Relaxed point defects in Be3TeSe2 (Imm2)

Each is one defect in a periodic cell, named by the atoms that it adds and removes. Nearby atoms may have rearranged, and its site needn't be the most stable one. Unless it was free, the lattice is the bulk crystal's, which may come from another functional.

Li in place of one Be atom (Be71LiSe48Te24, charge -1), relaxed in r2SCAN+rVV10:
144
Lattice="0 11.2796 10.6111 0 11.2796 -10.6111 -11.2893 0 10.6111" pbc="T T T"
Be -1.925 11.293 -6.769
Se 0 7.557 -5.313
Te -3.789 11.264 -5.273
Te 0 11.291 -5.326
Se 0 15.003 -5.323
Be 0 5.653 -4.131
Be 0 16.901 -4.142
Be -3.779 9.284 -3.896
Be 0 9.308 -3.925
Be -3.778 13.272 -3.902
Be 0 13.271 -3.922
Te -1.894 5.665 -2.674
Se -1.882 9.383 -2.659
Se -1.884 13.186 -2.658
Te -1.879 16.915 -2.654
Se -5.655 9.369 -2.641
Se -5.654 13.186 -2.643
Be -9.427 11.257 -1.47
Be -5.656 11.278 -1.464
Be -1.884 11.284 -1.48
Be -1.862 3.68 -1.265
Be -1.879 7.642 -1.261
Be -1.885 14.926 -1.26
Be -1.878 18.904 -1.257
Be -5.645 7.631 -1.244
Be -5.659 14.931 -1.246
Se -0.001 3.843 -0.09
Se -7.529 7.543 0.005
Se -3.76 7.547 0.004
Se 0 7.578 -0.004
Te -7.531 11.287 0.009
Te -3.763 11.281 0.002
Te 0 11.292 -0.003
Se -7.53 15.011 0.005
Se -3.763 15.015 0
Se 0 15.009 -0.004
Se 0 18.801 0.001
Te -0.001 22.521 -0.029
Be 0 5.649 1.137
Be -3.758 5.633 1.179
Be -3.76 16.919 1.181
Be 0 16.91 1.176
Be -7.532 9.296 1.397
Be -3.76 9.291 1.398
Be 0 9.304 1.394
Be -7.491 13.273 1.433
Be -3.739 13.272 1.402
Be 0 13.274 1.4
Be 0 20.578 1.361
Li 0 2.052 1.478
Se -9.408 9.382 2.65
Se -1.882 20.661 2.65
Se -2.034 1.898 2.732
Te -5.645 5.639 2.655
Te -1.874 5.628 2.65
Se -5.642 9.379 2.651
Se -1.88 9.373 2.656
Se -9.255 13.177 2.732
Se -5.595 13.184 2.66
Se -1.869 13.184 2.664
Te -5.645 16.918 2.655
Te -1.88 16.923 2.66
Be -9.364 11.292 3.842
Be -5.634 11.281 3.839
Be -1.877 11.274 3.839
Be -9.406 7.647 4.042
Be -5.642 7.635 4.043
Be -1.881 7.615 4.041
Be -5.647 18.914 4.042
Be -1.883 18.926 4.042
Be -5.659 3.648 4.055
Be -1.926 3.627 4.059
Be -9.363 14.906 4.058
Be -5.63 14.927 4.055
Be -1.878 14.933 4.057
Se -7.534 3.735 5.314
Se -3.794 3.748 5.331
Se -3.766 7.54 5.301
Se 0 7.535 5.301
Se -7.519 7.554 5.298
Te -7.501 11.264 5.339
Te -3.757 11.28 5.317
Te 0 11.277 5.318
Se -7.496 15.028 5.33
Se -3.756 15.015 5.314
Se 0 15.017 5.312
Se -7.523 18.819 5.301
Se -3.771 18.833 5.298
Be -3.775 5.644 6.497
Be -7.522 5.654 6.473
Be -7.514 16.924 6.497
Be -3.767 16.934 6.473
Be -7.542 1.992 6.717
Be -7.51 9.284 6.716
Be -3.76 9.277 6.7
Be 0 9.275 6.703
Be -7.511 13.272 6.709
Be -3.747 13.272 6.717
Be 0 13.273 6.717
Be -7.53 20.557 6.7
Te -9.395 5.665 7.938
Se -1.89 9.357 7.947
Se -9.401 20.637 7.947
Se -9.414 1.906 7.971
Te -5.653 5.646 7.971
Se -9.408 9.383 7.952
Se -5.636 9.369 7.97
Se -9.405 13.186 7.953
Se -5.635 13.186 7.969
Se -1.876 13.186 7.97
Te -9.411 16.915 7.958
Te -5.637 16.926 7.971
Be -9.405 11.284 9.132
Be -5.633 11.278 9.147
Be -1.863 11.257 9.141
Be -9.429 3.68 9.346
Be -9.41 7.642 9.35
Be -5.644 7.632 9.368
Be -9.405 14.926 9.351
Be -5.631 14.931 9.365
Be -9.411 18.904 9.354
Se -7.53 7.547 10.616
Se -3.76 7.543 10.616
Te -7.527 11.281 10.613
Te -3.758 11.287 10.62
Se -7.527 15.015 10.611
Se -3.76 15.012 10.616
Be -7.532 5.633 11.79
Be -7.529 16.919 11.792
Be -7.53 9.291 12.009
Be -3.758 9.296 12.008
Be -7.55 13.272 12.013
Be -3.799 13.273 12.044
Te -9.415 5.628 13.261
Se -9.41 9.373 13.267
Se -5.648 9.379 13.262
Se -9.42 13.184 13.275
Se -5.694 13.185 13.271
Te -9.41 16.923 13.272
Be -5.655 11.281 14.45
Be -9.412 11.274 14.45
Be -9.408 7.615 14.653
Be -9.412 14.933 14.668
Te -7.533 11.28 15.928
